Relaxed structures: Ca2Ni2Ge

Films of Ca2Ni2Ge were cut with (010) or (100) faces. Each has the bulk's composition, and bare surfaces. Indices refer to the conventional cell of the ordered crystal (C2/c). The in-plane lattice was held at the bulk's, and all atoms relaxed.

Ca2Ni2Ge (C2/c), relaxed in PBEsol:
{"group": "C2/c", "cell": {"a": 9.04, "b": 5.478, "c": 7.586, "beta": 101.6}, "sites": [["Ca", "8f", 0.1514, 0.1273, 0.1508], ["Ge", "4e", 0, 0.3913, 0.75], ["Ni", "8f", 0.1266, 0.3675, 0.5029]]}

The (010) surface of Ca2Ni2Ge (C2/c), 11.0 Å film, relaxed in r2SCAN:
40
Lattice="7.6559 0.0098 0 -1.8229 8.9358 0 0 0 22.6697" pbc="T T F"
Ca 2.014 2.869 6.386
Ca -0.008 6.072 6.386
Ni 7.472 0.854 6.712
Ni 2.189 8.096 6.712
Ge 1.914 0.002 6.835
Ca 5.869 3.045 7.735
Ca 3.792 5.906 7.735
Ge 5.742 0.007 8.003
Ni 3.608 1.251 8.047
Ni 6.053 7.699 8.047
Ni 3.133 3.419 9.112
Ni 6.528 5.531 9.112
Ca 0.839 1.362 9.301
Ge 1.003 4.47 9.282
Ca 1.166 7.578 9.301
Ge 4.83 4.475 10.448
Ni 6.946 3.383 10.623
Ni 2.715 5.568 10.623
Ca 4.722 1.376 10.699
Ca 4.939 7.574 10.699
Ni -0.201 1.095 12.047
Ca 2.023 3.102 11.97
Ca -0.018 5.839 11.97
Ni 2.206 7.846 12.047
Ge 1.914 0.002 12.222
Ge 5.742 0.007 13.387
Ca 5.906 3.115 13.369
Ca 3.755 5.835 13.369
Ni 3.612 1.058 13.557
Ni -1.606 7.882 13.557
Ni 3.137 3.226 14.623
Ni -1.132 5.714 14.623
Ge 1.003 4.47 14.666
Ca 0.875 1.433 14.935
Ca 1.13 7.508 14.935
Ge 4.83 4.475 15.835
Ni -0.728 3.623 15.958
Ni 2.733 5.317 15.958
Ca 4.731 1.609 16.284
Ca 4.93 7.342 16.284

The (010) surface of Ca2Ni2Ge (C2/c), 11.0 Å film, relaxed in PBEsol:
40
Lattice="7.5862 -0.0001 0 -1.8177 8.8557 0 0 0 22.6697" pbc="T T F"
Ca 2.001 2.859 6.439
Ca -0.026 5.997 6.439
Ni -0.179 0.88 6.744
Ni 2.154 7.975 6.744
Ge 1.897 0 6.831
Ca 5.816 3.019 7.791
Ca 3.746 5.836 7.791
Ge 5.69 0 8.021
Ni 3.578 1.236 8.058
Ni 5.983 7.62 8.058
Ni 3.101 3.374 9.138
Ni 6.46 5.481 9.138
Ca 0.84 1.343 9.305
Ge 0.988 4.428 9.289
Ca 1.136 7.513 9.305
Ge 4.781 4.428 10.482
Ni 6.885 3.312 10.644
Ni 2.676 5.543 10.644
Ca 4.665 1.347 10.707
Ca 4.897 7.509 10.707
Ni -0.208 1.115 12.026
Ca 2.013 3.081 11.963
Ca -0.037 5.775 11.963
Ni 2.184 7.74 12.026
Ge 1.897 0 12.188
Ge 5.69 0 13.381
Ca 5.838 3.085 13.364
Ca 3.724 5.771 13.364
Ni 3.576 1.053 13.531
Ni -1.601 7.802 13.531
Ni 3.099 3.192 14.611
Ge 0.988 4.428 14.649
Ni -1.124 5.664 14.611
Ca 0.861 1.408 14.879
Ca 1.114 7.447 14.879
Ge 4.781 4.428 15.838
Ni 6.856 3.548 15.926
Ni 2.705 5.308 15.926
Ca 4.676 1.569 16.231
Ca 4.885 7.287 16.231

The (100) surface of Ca2Ni2Ge (C2/c), 8.9 Å film, relaxed in r2SCAN:
20
Lattice="7.6559 0 0 0 5.5156 0 0 0 20.11" pbc="T T F"
Ca 1.71 1.881 6.227
Ca 5.538 3.634 6.227
Ni 4.579 0.744 6.926
Ni 0.751 4.772 6.926
Ge 6.694 0.571 7.814
Ge 2.866 4.944 7.814
Ni 1.152 0.769 8.976
Ni 4.98 4.747 8.976
Ca 3.824 2.129 9.111
Ca 7.652 3.387 9.111
Ca 6.583 0.629 10.999
Ca 2.755 4.886 10.999
Ni 1.599 1.989 11.134
Ni 5.427 3.526 11.134
Ge 3.713 2.187 12.296
Ge 7.541 3.329 12.296
Ni 5.829 2.014 13.184
Ni 2.001 3.501 13.184
Ca 1.041 0.877 13.883
Ca 4.869 4.639 13.883

The (100) surface of Ca2Ni2Ge (C2/c), 8.9 Å film, relaxed in PBEsol:
20
Lattice="7.5862 0 0 0 5.4783 0 0 0 20.11" pbc="T T F"
Ca 1.685 1.886 6.295
Ca 5.479 3.592 6.295
Ni 4.498 0.732 6.926
Ni 0.705 4.746 6.926
Ge 6.608 0.604 7.83
Ge 2.815 4.874 7.83
Ni 1.134 0.769 8.985
Ni 4.927 4.709 8.985
Ca 3.796 2.086 9.129
Ca 0.003 3.392 9.129
Ca 6.517 0.653 10.981
Ca 2.723 4.825 10.981
Ni 1.593 1.97 11.125
Ni 5.386 3.508 11.125
Ge 3.705 2.135 12.28
Ge 7.498 3.344 12.28
Ni 5.814 2.007 13.184
Ni 2.021 3.471 13.184
Ca 1.041 0.853 13.815
Ca 4.834 4.625 13.815
